Relaxed surfaces of V3Ge (Pm-3n)

Miller indices refer to the conventional cell with roughly a = 4.7 Å. A slab's termination, or an adsorbate's site, needn't be the most stable one. Unless it was free, the lattice is the bulk crystal's, which may come from another functional.

A (211) slab (12 Ge and 36 V atoms), relaxed in PBEsol:
48
Lattice="6.653 0 0 0 8.1482 0 0 0 25.123" pbc="T T F"
V 2.464 3.368 7.532
V 4.189 7.442 7.532
V 1.722 0.479 7.832
Ge 6.638 2.6 7.762
V 4.931 4.553 7.832
Ge 0.015 6.674 7.762
V 4.01 2.071 8.286
V 2.643 6.145 8.286
V 5.773 0.624 9.167
V 0.88 4.699 9.167
V 1.683 1.986 9.627
V 4.97 6.06 9.627
Ge 3.325 4.066 9.811
Ge 3.328 8.14 9.811
V 5.816 3.396 10.127
V 0.837 7.47 10.127
V 4.174 2.014 11.148
V 2.479 6.088 11.148
Ge 6.647 1.335 11.579
V 1.614 3.38 11.618
Ge 0.006 5.409 11.579
V 5.038 7.454 11.618
V 2.48 0.703 12.121
V 4.173 4.778 12.121
V 5.806 3.371 13.002
V 0.847 7.445 13.002
V 4.941 0.694 13.505
Ge 3.321 2.739 13.544
V 1.712 4.769 13.505
Ge 3.332 6.813 13.544
V 0.847 2.061 13.975
V 5.806 6.135 13.975
V 2.49 0.678 14.996
V 4.163 4.753 14.996
Ge 6.651 0.008 15.312
Ge 0.002 4.082 15.312
V 5.009 2.088 15.496
V 1.644 6.162 15.496
V 2.446 3.45 15.956
V 4.207 7.524 15.956
V 0.683 2.003 16.837
V 5.97 6.077 16.837
V 5.049 3.595 17.291
V 1.604 7.669 17.291
Ge 3.312 1.474 17.361
Ge 3.341 5.548 17.361
V 5.791 0.706 17.591
V 0.862 4.781 17.591

A (210) slab (20 Ge and 60 V atoms), relaxed in PBEsol:
80
Lattice="4.7044 0 0 0 21.0386 0 0 0 25.0793" pbc="T T F"
Ge 0 20.936 7.412
V 0 4.204 7.994
V 0 14.689 8.04
Ge 2.352 13.599 8.188
V 2.352 0.331 8.294
Ge 2.352 3.095 8.277
V 2.352 5.694 8.424
V 2.352 10.878 8.41
V 2.352 16.207 8.421
V 1.309 8.432 8.47
V 3.395 8.432 8.47
V 1.264 18.939 8.451
V 3.441 18.939 8.451
V 0 2.113 8.838
V 0 12.703 8.901
Ge 0 6.308 9.41
Ge 0 16.821 9.426
V 0 10.497 9.801
V 0 0.012 9.955
V 2.352 1.549 10.38
V 1.193 4.193 10.412
V 3.512 4.193 10.412
V 2.352 6.818 10.396
V 2.352 12.054 10.364
V 1.189 14.695 10.406
V 3.515 14.695 10.406
V 2.352 17.338 10.401
Ge 2.352 9.469 10.549
Ge 2.352 19.989 10.518
V 0 8.388 10.974
V 0 18.903 10.988
Ge 0 2.115 11.487
Ge 0 12.59 11.478
V 0 6.302 12.033
V 0 16.829 12.05
V 1.168 0.016 12.525
V 3.536 0.016 12.525
V 2.352 2.663 12.493
Ge 2.352 5.26 12.54
V 2.352 13.181 12.486
Ge 2.352 15.779 12.54
V 2.352 7.857 12.586
V 1.168 10.503 12.554
V 3.536 10.503 12.554
V 2.352 18.377 12.593
V 0 4.218 13.046
V 0 14.728 13.029
Ge 0 8.404 13.593
Ge 0 18.967 13.601
V 0 2.131 14.105
V 0 12.655 14.092
Ge 2.352 1.05 14.53
Ge 2.352 11.569 14.561
V 2.352 3.701 14.684
V 1.193 6.326 14.667
V 3.512 6.326 14.667
V 2.352 8.971 14.7
V 2.352 14.22 14.678
V 1.189 16.863 14.674
V 3.515 16.863 14.674
V 2.352 19.504 14.715
V 0 10.508 15.124
V 0 0.023 15.278
Ge 0 4.211 15.67
Ge 0 14.737 15.654
V 0 8.406 16.241
V 0 18.855 16.179
V 1.309 2.087 16.609
V 3.395 2.087 16.609
V 1.264 12.619 16.628
V 3.441 12.619 16.628
V 2.352 4.826 16.655
V 2.352 15.351 16.658
V 2.352 20.68 16.669
Ge 2.352 7.425 16.802
V 2.352 10.188 16.786
Ge 2.352 17.959 16.891
V 0 16.869 17.039
V 0 6.315 17.085
Ge 0 10.621 17.668

A (100) slab (12 Ge and 36 V atoms), relaxed in PBEsol:
48
Lattice="6.653 0 0 0 6.653 0 0 0 28.6731" pbc="T T F"
V 1.663 1.663 7.437
Ge 6.616 3.364 8.361
Ge 3.364 6.616 8.361
V 5.888 0.827 8.584
V 4.091 2.499 8.584
V 2.499 4.091 8.584
V 0.827 5.888 8.584
V 4.99 4.99 9.468
V 1.663 1.663 9.59
V 4.166 0.828 10.793
V 5.814 2.498 10.793
V 0.828 4.166 10.793
V 2.498 5.814 10.793
Ge 3.342 3.342 10.874
Ge 6.637 6.637 10.874
V 1.663 1.663 12.009
V 4.99 4.99 11.991
Ge 6.65 3.329 13.147
Ge 3.329 6.65 13.147
V 5.817 0.831 13.161
V 4.162 2.496 13.161
V 2.496 4.162 13.161
V 0.831 5.817 13.161
V 1.663 1.663 14.337
V 4.99 4.99 14.336
Ge 0.002 0.002 15.526
V 4.157 0.836 15.512
V 5.822 2.491 15.512
Ge 3.324 3.324 15.526
V 0.836 4.157 15.512
V 2.491 5.822 15.512
V 1.663 1.663 16.682
V 4.99 4.99 16.664
Ge 3.31 0.016 17.799
Ge 0.016 3.31 17.799
V 5.825 0.839 17.88
V 4.155 2.487 17.88
V 2.487 4.155 17.88
V 0.839 5.825 17.88
V 4.99 4.99 19.083
V 1.663 1.663 19.205
V 4.154 0.765 20.089
V 5.826 2.562 20.089
V 0.765 4.154 20.089
V 2.562 5.826 20.089
Ge 0.037 0.037 20.312
Ge 3.289 3.289 20.312
V 4.99 4.99 21.236

A (311) slab (16 Ge and 48 V atoms), relaxed in PBEsol with the first 21 atoms held:
64
Lattice="6.653 0 0 3.3265 11.0327 0 0 0 25.9074" pbc="T T F"
Ge 6.653 10.03 11.181
V 1.663 1.003 11.535
V 7.485 3.761 11.535
V 4.158 9.278 11.535
Ge 3.326 3.009 11.89
V 5.821 2.257 12.244
V 4.99 5.015 12.244
V 5.821 7.773 12.244
Ge 3.326 7.021 12.599
V 4.158 0.752 12.954
V 7.485 6.269 12.954
V 8.316 9.027 12.954
Ge 0 0 13.308
V 1.663 2.006 13.663
V 2.495 4.764 13.663
V 5.821 10.28 13.663
Ge 6.653 4.012 14.018
V 4.158 3.26 14.372
V 4.99 6.018 14.372
V 4.158 8.776 14.372
Ge 6.653 8.024 14.727
V 5.579 9.601 7.517
Ge 3.466 0.875 7.581
V 1.025 1.813 7.579
V 5.081 2.861 8.038
V 5.996 0.34 8.084
V 5.626 5.911 8.221
Ge 3.216 4.951 8.3
V 8.115 6.922 8.667
V 7.321 4.302 8.778
V 7.596 9.809 8.828
Ge 3.381 8.966 8.967
V 5.023 10.985 9.281
V 2.472 2.724 9.35
V 5.859 8.268 9.477
Ge 6.66 2.012 9.865
V 4.984 4.001 10.007
V 4.193 1.242 10.099
V 4.124 6.719 10.079
Ge 6.63 6.016 10.547
V 8.33 7.96 10.732
V 2.457 5.27 10.811
V 9.18 10.737 10.799
V 5.797 1.733 15.101
V 2.508 7.329 15.106
V 8.306 10.058 15.15
Ge 3.313 1.006 15.352
V 0.831 0.277 15.843
V 7.52 5.773 15.772
V 1.666 3.034 15.884
Ge 3.339 5.037 16.03
V 5.895 9.786 16.434
V 5.781 4.313 16.528
V 4.972 7.094 16.651
Ge 3.343 9.088 16.929
V 4.01 2.741 17.117
V 7.502 8.343 17.127
V 4.838 0.194 17.236
Ge 6.592 2.099 17.587
V 2.372 1.12 17.693
V 2.573 6.719 17.753
V 1.771 4.213 17.87
Ge 6.725 6.134 18.236
V 4.307 5.122 18.333

A (210) slab (10 Ge and 30 V atoms), relaxed in PBEsol with the first 16 atoms held:
40
Lattice="4.7044 0 0 0 10.5193 0 0 0 24.5533" pbc="T T F"
V 0 4.208 10.436
Ge 0 8.415 10.962
V 0 2.104 11.488
Ge 2.352 1.052 12.014
V 2.352 3.682 12.014
V 1.176 6.312 12.014
V 3.528 6.312 12.014
V 2.352 8.941 12.014
V 0 0 12.54
Ge 0 4.208 13.066
V 0 8.415 13.592
V 1.176 2.104 14.118
V 3.528 2.104 14.118
V 2.352 4.734 14.118
Ge 2.352 7.364 14.118
V 2.352 9.993 14.118
V 0 10.506 7.497
Ge 2.352 9.415 7.67
V 2.352 1.501 7.897
V 1.31 4.247 7.93
V 3.394 4.247 7.93
V 2.352 6.694 7.872
V 0 8.519 8.385
Ge 0 2.118 8.877
V 0 6.317 9.265
V 2.352 7.873 9.839
V 2.352 2.634 9.856
V 1.185 10.515 9.882
V 3.52 10.515 9.882
Ge 2.352 5.292 10.003
V 0 6.281 14.609
Ge 0 10.506 15.142
V 0 4.188 15.698
V 2.352 0.604 16.133
Ge 2.352 3.199 16.246
V 1.263 8.401 16.153
V 3.442 8.401 16.153
V 2.352 5.945 16.271
V 0 2.097 16.538
Ge 0 6.381 17.153

A (100) slab (6 Ge and 18 V atoms), relaxed in PBEsol with the first 8 atoms held:
24
Lattice="4.7044 0 0 0 4.7044 0 0 0 27.497" pbc="T T F"
V 0 2.352 11.984
V 1.176 0 13.16
V 3.528 0 13.16
Ge 2.352 2.352 13.16
V 0 2.352 14.337
Ge 0 0 15.513
V 2.352 1.176 15.513
V 2.352 3.528 15.513
V 0 2.352 7.394
Ge 2.352 2.352 8.41
V 1.133 0 8.534
V 3.571 0 8.534
V 0 2.352 9.54
V 2.352 1.179 10.793
V 2.352 3.525 10.793
Ge 0 0 10.852
V 0 2.352 16.686
Ge 2.352 2.352 17.801
V 1.173 0 17.869
V 3.532 0 17.869
V 0 2.352 19.191
V 2.352 1.165 20.047
V 2.352 3.539 20.047
Ge 0 0 20.265

A (310) slab (28 Ge and 84 V atoms), relaxed in PBEsol:
112
Lattice="4.7044 0 0 0 29.7531 0 0 0 24.9736" pbc="T T F"
V 1.278 27.496 7.594
V 3.427 27.496 7.594
V 2.352 15.389 7.729
V 2.352 0.162 7.821
Ge 2.352 2.873 7.892
V 0 3.964 7.879
Ge 2.352 17.94 7.875
V 0 19.039 7.872
Ge 0 10.224 8.018
Ge 0 25.257 8.105
V 0 16.846 8.44
V 0 1.905 8.501
V 2.352 5.416 8.451
V 2.352 20.455 8.491
V 1.262 8.113 8.815
V 3.442 8.113 8.815
V 1.267 23.115 8.941
V 3.438 23.115 8.941
V 2.352 10.531 8.95
V 0 14.64 9.15
V 2.352 25.591 9.117
V 0 29.334 9.101
Ge 2.352 13.337 9.33
Ge 0 5.897 9.526
Ge 0 20.891 9.585
V 0 12.208 9.7
Ge 2.352 28.232 9.745
V 2.352 16.01 9.762
V 2.352 1.078 9.876
V 0 27.105 10.021
V 1.187 3.672 10.238
V 3.517 3.672 10.238
V 1.171 18.644 10.221
V 3.533 18.644 10.221
V 2.352 6.286 10.559
V 0 10.021 10.563
V 2.352 21.228 10.638
V 0 24.936 10.748
Ge 0 1.442 11.042
Ge 2.352 8.894 10.994
Ge 0 16.406 10.99
V 2.352 11.484 11.169
Ge 2.352 23.829 11.169
V 0 7.764 11.337
V 0 22.702 11.433
V 2.352 26.381 11.535
V 1.182 14.118 11.591
V 3.523 14.118 11.591
V 1.169 28.982 11.858
V 3.536 28.982 11.858
V 2.352 16.765 12.039
V 2.352 1.89 12.113
V 0 5.562 12.127
V 0 20.454 12.16
Ge 0 11.91 12.347
Ge 2.352 4.463 12.487
Ge 2.352 19.339 12.487
Ge 0 26.769 12.626
V 0 3.364 12.846
V 0 18.225 12.813
V 2.352 7.036 12.86
V 2.352 21.914 12.935
V 1.169 9.697 13.116
V 3.536 9.697 13.116
V 2.352 12.298 13.439
V 1.182 24.561 13.382
V 3.523 24.561 13.382
V 0 15.977 13.541
V 0 1.162 13.637
Ge 2.352 14.85 13.804
V 2.352 27.195 13.805
Ge 0 7.484 13.932
Ge 2.352 0.032 13.979
Ge 0 22.273 13.984
V 0 13.743 14.225
V 2.352 17.451 14.336
V 2.352 2.64 14.415
V 0 28.658 14.41
V 1.187 5.254 14.735
V 3.517 5.254 14.735
V 1.171 20.035 14.753
V 3.533 20.035 14.753
V 0 11.574 14.953
V 2.352 7.847 15.098
Ge 2.352 10.447 15.229
V 2.352 22.669 15.212
V 0 26.47 15.274
Ge 0 3.029 15.448
Ge 0 17.788 15.389
Ge 2.352 25.342 15.643
V 0 24.039 15.824
V 0 9.345 15.873
V 2.352 13.088 15.857
V 1.267 15.564 16.032
V 3.438 15.564 16.032
V 2.352 28.148 16.023
V 1.262 0.813 16.159
V 3.442 0.813 16.159
V 2.352 3.509 16.523
V 0 7.021 16.473
V 2.352 18.224 16.483
V 0 21.833 16.533
Ge 0 13.422 16.869
Ge 0 28.455 16.955
V 0 4.962 17.095
Ge 2.352 6.053 17.082
V 0 19.64 17.102
Ge 2.352 20.739 17.098
V 2.352 8.764 17.153
V 2.352 23.29 17.245
V 1.278 11.183 17.38
V 3.427 11.183 17.38

A (310) slab (14 Ge and 42 V atoms), relaxed in PBEsol with the first 20 atoms held:
56
Lattice="4.7044 0 0 0 14.8765 0 0 0 24.6017" pbc="T T F"
Ge 0 1.488 10.627
Ge 2.352 8.926 10.627
V 0 7.81 10.999
V 2.352 11.529 10.999
V 1.176 14.133 11.371
V 3.528 14.133 11.371
V 2.352 1.86 11.743
V 0 5.579 11.743
Ge 2.352 4.463 12.115
Ge 0 11.901 12.115
V 0 3.347 12.487
V 2.352 7.066 12.487
V 1.176 9.67 12.859
V 3.528 9.67 12.859
V 0 1.116 13.231
V 2.352 12.273 13.231
Ge 2.352 0 13.603
Ge 0 7.438 13.603
V 2.352 2.603 13.974
V 0 13.761 13.974
V 2.352 0.426 7.416
Ge 2.352 2.973 7.526
V 0 4.076 7.503
Ge 0 10.308 7.731
V 0 1.886 8.094
V 2.352 5.502 8.084
V 1.263 8.183 8.458
V 3.442 8.183 8.458
V 2.352 10.604 8.666
V 0 14.589 8.848
Ge 2.352 13.33 9.119
Ge 0 5.968 9.167
V 2.352 1.091 9.453
V 0 12.22 9.474
V 1.165 3.726 9.856
V 3.539 3.726 9.856
V 2.352 6.317 10.212
V 0 10.067 10.283
V 1.184 5.198 14.368
V 3.52 5.198 14.368
V 0 11.564 14.733
V 2.352 7.811 14.786
Ge 2.352 10.406 14.971
Ge 0 2.955 15.059
V 0 9.284 15.573
V 2.352 13.094 15.633
V 1.263 0.733 15.776
V 3.441 0.733 15.776
V 2.352 3.418 16.134
V 0 6.949 16.135
Ge 0 13.444 16.624
V 0 4.868 16.724
Ge 2.352 5.967 16.723
V 2.352 8.71 16.858
V 1.261 11.169 17.098
V 3.443 11.169 17.098

A (320) slab (16 Ge and 48 V atoms), relaxed in PBEsol with the first 24 atoms held:
64
Lattice="4.7044 0 0 0 16.9619 0 0 0 24.6719" pbc="T T F"
V 0 2.936 10.542
V 1.176 7.176 10.542
V 3.528 7.176 10.542
V 0 11.417 10.542
Ge 0 15.657 10.542
V 2.352 4.567 10.868
Ge 2.352 1.957 11.194
V 2.352 16.309 11.52
V 0 0.979 11.847
Ge 0 5.219 11.847
V 0 9.459 11.847
V 1.176 13.7 11.847
V 3.528 13.7 11.847
V 2.352 11.09 12.173
Ge 2.352 8.481 12.499
V 2.352 5.871 12.825
V 1.176 3.262 13.151
V 3.528 3.262 13.151
V 0 7.502 13.151
Ge 0 11.743 13.151
V 0 15.983 13.151
V 2.352 0.652 13.478
Ge 2.352 15.005 13.804
V 2.352 12.395 14.13
Ge 2.352 16.209 7.344
V 2.352 13.566 7.713
V 0 15.498 7.998
Ge 0 2.611 8.05
V 0 6.881 8.13
V 1.309 11.12 8.051
V 3.395 11.12 8.051
V 2.352 8.403 8.361
Ge 2.352 5.824 8.564
V 2.352 3.159 8.861
V 0 13.407 9.124
V 1.178 0.646 9.195
V 3.526 0.646 9.195
V 0 4.924 9.247
Ge 0 9.146 9.254
V 2.352 14.919 9.529
Ge 2.352 12.405 9.988
V 2.352 9.771 10.164
Ge 0 1.34 14.412
V 0 13.975 14.421
V 0 5.558 14.465
V 1.182 9.799 14.47
V 3.522 9.799 14.47
V 2.352 7.191 14.839
Ge 2.352 4.53 15.014
V 2.352 1.987 15.626
Ge 0 7.829 15.742
V 1.166 16.341 15.697
V 3.539 16.341 15.697
V 0 12.062 15.77
V 0 3.517 15.922
V 2.352 13.816 16.13
Ge 2.352 11.157 16.449
V 2.352 8.572 16.639
V 0 1.561 16.915
V 1.298 5.858 16.93
V 3.406 5.858 16.93
V 0 10.093 16.865
Ge 0 14.421 16.92
V 2.352 3.522 17.314

A (110) slab (8 Ge and 24 V atoms), relaxed in PBEsol with the first 12 atoms held:
32
Lattice="4.7044 0 0 0 6.653 0 0 0 27.0343" pbc="T T F"
V 2.352 4.158 11.438
V 0 5.821 11.438
V 1.176 1.663 12.27
V 3.528 1.663 12.27
V 0 4.158 13.101
V 2.352 5.821 13.101
Ge 0 0 13.933
Ge 2.352 3.326 13.933
V 2.352 0.832 14.765
V 0 2.495 14.765
V 1.176 4.99 15.596
V 3.528 4.99 15.596
Ge 0 0.099 7.432
Ge 2.352 3.227 7.432
V 2.352 0.738 8.1
V 0 2.588 8.1
V 1.176 4.99 8.91
V 3.528 4.99 8.91
V 0 0.917 9.814
V 2.352 2.41 9.814
Ge 0 3.35 10.621
Ge 2.352 6.629 10.621
V 0 0.857 16.43
V 2.352 2.47 16.43
Ge 0 3.35 17.205
Ge 2.352 6.629 17.205
V 2.352 4.214 18.294
V 0 5.765 18.294
V 1.176 1.663 18.807
V 3.528 1.663 18.807
V 0 3.98 19.629
V 2.352 6 19.629

A (221) slab (28 Ge and 84 V atoms), relaxed in PBEsol:
112
Lattice="10.5193 0 0 -4.2077 12.6232 0 0 0 25.5369" pbc="T T F"
Ge -1.072 6.637 7.398
V 7.289 5.298 7.486
V 5.328 11.659 7.546
V 7.398 0.508 7.901
V 5.241 6.793 7.891
Ge 2.108 4.269 8.142
Ge 0.123 10.574 8.097
V 2.983 10.572 8.14
V -0.441 4.204 8.156
V 4.997 4.213 8.164
V -2.395 10.381 8.236
V 9.398 1.38 8.614
V 7.301 7.651 8.575
V 1.033 6.594 8.797
V 5.333 9.764 8.846
V 3.157 0.242 8.865
Ge 5.304 1.747 8.885
V 7.425 3.437 8.858
Ge 3.19 8.077 8.887
V -1.067 8.437 9.224
V 1.019 2.139 9.282
V -3.627 11.88 9.532
V 3.765 5.566 9.582
V 1.706 11.888 9.588
V -1.559 5.549 9.656
Ge 6.364 5.603 9.821
Ge 4.295 11.931 9.834
V 3.123 2.768 9.997
V 1.064 9.104 10.011
V -1.089 11.121 10.32
V 7.408 1.584 10.408
V 1 4.811 10.388
V 5.297 7.896 10.39
Ge -1.037 3.166 10.5
Ge -3.145 9.467 10.502
V 5.252 3.512 10.785
V 3.177 9.842 10.775
Ge 2.104 0.705 11.219
V 4.713 0.682 11.162
V 10.051 0.743 11.237
Ge 0.008 7.037 11.202
V 2.623 6.997 11.173
V 7.937 7.041 11.255
V 7.388 4.174 11.655
V 5.294 10.485 11.659
V 1.086 2.97 11.963
Ge 3.15 4.554 11.958
V 5.223 6.146 12.028
V -1 9.288 11.98
Ge 1.065 10.876 11.953
V 3.136 12.465 12.034
V -1.037 4.943 12.403
V -3.148 11.249 12.404
V 3.699 2.121 12.725
V 1.599 8.441 12.73
Ge 6.312 2.104 12.768
V 8.925 2.087 12.811
Ge 4.208 8.415 12.768
V 6.817 8.39 12.807
V 1.044 5.582 13.133
V -1.067 11.888 13.134
V 5.279 4.366 13.503
V 3.193 10.685 13.509
V 1.017 1.238 13.574
Ge 7.351 5.954 13.583
V -1.103 7.543 13.556
Ge 5.265 12.277 13.579
V 5.235 0.033 13.882
V 3.122 6.346 13.878
Ge 0 3.503 14.318
V 2.572 3.465 14.3
Ge -2.112 9.794 14.335
V 0.479 9.79 14.282
V 7.91 3.526 14.375
V 5.793 9.834 14.364
V 7.371 0.696 14.751
V 5.238 6.989 14.762
Ge 3.141 1.042 15.037
Ge 1.041 7.364 15.035
V 5.215 2.624 15.129
V 3.118 8.935 15.147
V -3.104 12.02 15.149
V -1.015 5.71 15.216
V 9.5 1.44 15.54
V 7.352 7.727 15.526
Ge 4.121 4.9 15.703
Ge 2.051 11.228 15.716
V 6.709 4.943 15.949
V -0.545 11.282 15.881
V 1.523 4.951 16.005
V 4.651 11.265 15.955
V 1.085 2.069 16.255
V -1.037 8.394 16.312
V 5.198 0.771 16.679
Ge 7.319 2.46 16.652
V -1.053 3.966 16.672
V 3.083 7.067 16.691
Ge 5.226 8.754 16.65
V -3.137 10.236 16.74
V 3.225 2.828 16.923
V 1.114 9.18 16.962
V 0.291 6.45 17.301
V 2.545 0.004 17.38
V 5.433 6.259 17.397
Ge 8.293 6.257 17.44
V 3.419 12.618 17.373
Ge 6.308 12.562 17.395
V 5.225 3.7 17.636
V 3.175 10.038 17.646
V 3.088 5.172 17.99
Ge -1.031 10.194 18.139
V 1.126 11.532 18.05

A (311) slab (16 Ge and 48 V atoms), relaxed in PBEsol with the first 24 atoms held:
64
Lattice="6.653 0 0 3.3265 11.0327 0 0 0 25.5528" pbc="T T F"
Ge 3.326 7.021 10.826
V 4.158 0.752 11.181
V 7.485 6.269 11.181
V 8.316 9.027 11.181
Ge 0 0 11.535
V 1.663 2.006 11.89
V 2.495 4.764 11.89
V 5.821 10.28 11.89
Ge 6.653 4.012 12.244
V 4.158 3.26 12.599
V 4.99 6.018 12.599
V 4.158 8.776 12.599
Ge 6.653 8.024 12.954
V 5.821 1.755 13.308
V 2.495 7.272 13.308
V 8.316 10.03 13.308
Ge 3.326 1.003 13.663
V 0.832 0.251 14.018
V 1.663 3.009 14.018
V 7.485 5.767 14.018
Ge 3.326 5.015 14.372
V 5.821 4.263 14.727
V 4.99 7.021 14.727
V 5.821 9.779 14.727
Ge 3.319 8.909 7.384
V 4.817 10.898 7.764
V 2.38 2.857 7.895
V 5.73 8.189 7.872
Ge 6.58 1.929 7.958
V 4.017 1.364 8.421
V 4.858 3.842 8.36
V 4.24 6.782 8.416
Ge 6.728 5.939 8.629
V 8.332 7.914 8.99
V 9.15 10.747 9.039
V 2.598 5.246 9.138
Ge 6.663 9.999 9.425
V 1.676 0.987 9.688
V 7.482 3.736 9.721
V 4.159 9.305 9.806
Ge 3.317 3.015 10.226
V 5.792 2.254 10.437
V 4.998 4.974 10.397
V 5.851 7.709 10.465
Ge 3.306 9.001 15.05
V 7.427 8.328 15.406
V 4.979 0.02 15.519
V 4.191 2.762 15.46
Ge 6.658 1.996 15.681
V 2.482 1.258 16.168
V 2.543 6.716 16.216
V 1.672 4.016 16.256
Ge 6.676 6.032 16.513
V 4.228 5.223 16.757
V 4.986 8.048 16.805
V 4.016 10.795 16.75
Ge 6.538 10.098 17.252
V 5.136 1.147 17.546
V 5.977 3.638 17.469
V 8.982 9.1 17.52
V 1.007 2.071 17.993
Ge 3.443 3.07 17.966
V 7.589 7.911 18.017
V 2.029 5.27 18.073

A (221) slab (14 Ge and 42 V atoms), relaxed in PBEsol with the first 21 atoms held:
56
Lattice="6.653 0 0 3.3265 9.9795 0 0 0 25.5369" pbc="T T F"
V 8.316 9.425 10.808
V 7.485 3.049 11.2
Ge 6.653 5.544 11.2
V 5.821 8.039 11.2
V 4.99 1.663 11.592
V 0.832 0.277 11.984
V 2.495 5.267 11.984
Ge 3.326 7.762 11.984
V 4.99 3.881 12.376
Ge 3.326 0 12.768
V 2.495 2.495 12.768
V 7.485 7.485 12.768
V 4.99 6.099 13.16
Ge 6.653 2.218 13.552
V 7.485 4.713 13.552
V 9.148 9.702 13.552
V 4.99 8.316 13.945
V 4.158 1.94 14.337
Ge 3.326 4.435 14.337
V 2.495 6.93 14.337
V 1.663 0.554 14.729
V 6.067 2.049 7.512
V 1.456 0.452 7.874
Ge 3.302 6.742 8.09
V 9.068 9.438 8.127
V 3.955 4.302 8.223
V 1.67 2.66 8.59
V 4.239 1.474 8.815
V 5.871 6.399 8.862
Ge 6.645 8.895 8.891
V 1.69 4.932 9.261
V 5.776 3.606 9.507
V 4.093 8.66 9.587
Ge 6.627 1.141 9.779
V 8.295 7.174 10.018
V 4.233 5.802 10.324
V 2.479 0.856 10.391
Ge 3.337 3.32 10.482
V 5.74 4.189 15.145
Ge 6.664 6.646 15.088
V 7.492 9.123 15.167
V 1.674 2.796 15.525
Ge 3.343 8.847 15.771
V 5.886 1.333 15.944
V 4.228 6.396 15.909
V 8.292 4.996 16.32
Ge 3.323 1.103 16.641
V 4.048 3.605 16.735
V 5.731 8.529 16.708
V 8.349 7.295 17.008
V 0.891 0.612 17.389
Ge 6.578 3.289 17.388
V 5.866 5.724 17.403
V 8.481 9.522 17.662
V 3.929 8.053 18.086
Ge 3.351 5.573 18.154

A (110) slab (8 Ge and 24 V atoms), relaxed in PBEsol:
32
Lattice="4.7044 0 0 0 6.653 0 0 0 27.866" pbc="T T F"
Ge 2.352 0.058 7.369
V 0 6.103 8.135
V 2.352 4.187 8.219
V 1.145 1.66 9.024
V 3.559 1.66 9.024
V 0 4.206 9.647
V 2.352 5.734 9.741
Ge 0 6.617 10.649
Ge 2.352 3.308 10.658
V 2.352 0.82 11.444
V 0 2.458 11.411
V 1.168 4.953 12.279
V 3.536 4.953 12.279
V 0 0.788 13.122
V 2.352 2.44 13.121
Ge 0 3.281 13.922
Ge 2.352 6.608 13.944
V 2.352 4.114 14.744
V 0 5.767 14.745
V 1.184 1.627 15.587
V 3.521 1.627 15.587
V 0 4.146 16.422
V 2.352 5.785 16.455
Ge 2.352 3.29 17.217
Ge 0 6.634 17.208
V 0 2.408 18.125
V 2.352 0.879 18.219
V 1.207 4.987 18.842
V 3.497 4.987 18.842
V 0 0.86 19.647
V 2.352 2.776 19.731
Ge 0 3.384 20.497

A (221) slab (14 Ge and 42 V atoms), relaxed in PBEsol with the first 20 atoms held:
56
Lattice="6.653 0 0 3.3265 9.9795 0 0 0 25.1448" pbc="T T F"
V 7.485 3.049 10.808
Ge 6.653 5.544 10.808
V 5.821 8.039 10.808
V 4.99 1.663 11.2
V 0.832 0.277 11.592
V 2.495 5.267 11.592
Ge 3.326 7.762 11.592
V 4.99 3.881 11.984
Ge 3.326 0 12.376
V 2.495 2.495 12.376
V 7.485 7.485 12.376
V 4.99 6.099 12.768
Ge 6.653 2.218 13.16
V 7.485 4.713 13.16
V 9.148 9.702 13.16
V 4.99 8.316 13.552
V 4.158 1.94 13.945
Ge 3.326 4.435 13.945
V 2.495 6.93 13.945
V 1.663 0.554 14.337
V 1.743 0.479 7.631
Ge 3.362 6.646 7.703
V 3.896 4.136 7.796
V 9.135 9.106 7.846
V 1.607 2.839 8.211
V 4.113 1.481 8.468
V 5.885 6.338 8.465
Ge 6.712 8.845 8.496
V 1.706 4.908 8.915
V 5.709 3.704 9.198
V 4.138 8.637 9.177
Ge 6.589 1.161 9.265
V 8.296 7.196 9.601
V 2.497 0.866 9.975
V 4.231 5.792 9.968
Ge 3.324 3.313 10.116
V 8.353 9.413 10.417
V 5.795 4.19 14.737
Ge 6.667 6.655 14.715
V 7.49 9.138 14.804
V 1.702 2.786 15.115
Ge 3.347 8.845 15.383
V 5.859 1.317 15.491
V 4.229 6.392 15.564
V 8.303 5.009 15.953
Ge 3.318 1.129 16.31
V 4.119 3.62 16.284
V 5.73 8.533 16.339
V 8.356 7.338 16.654
V 0.871 0.655 16.98
Ge 6.568 3.233 17.019
V 5.881 5.744 17.049
V 8.504 9.541 17.295
V 2.288 3.198 17.585
V 3.948 8.03 17.685
Ge 3.371 5.542 17.847
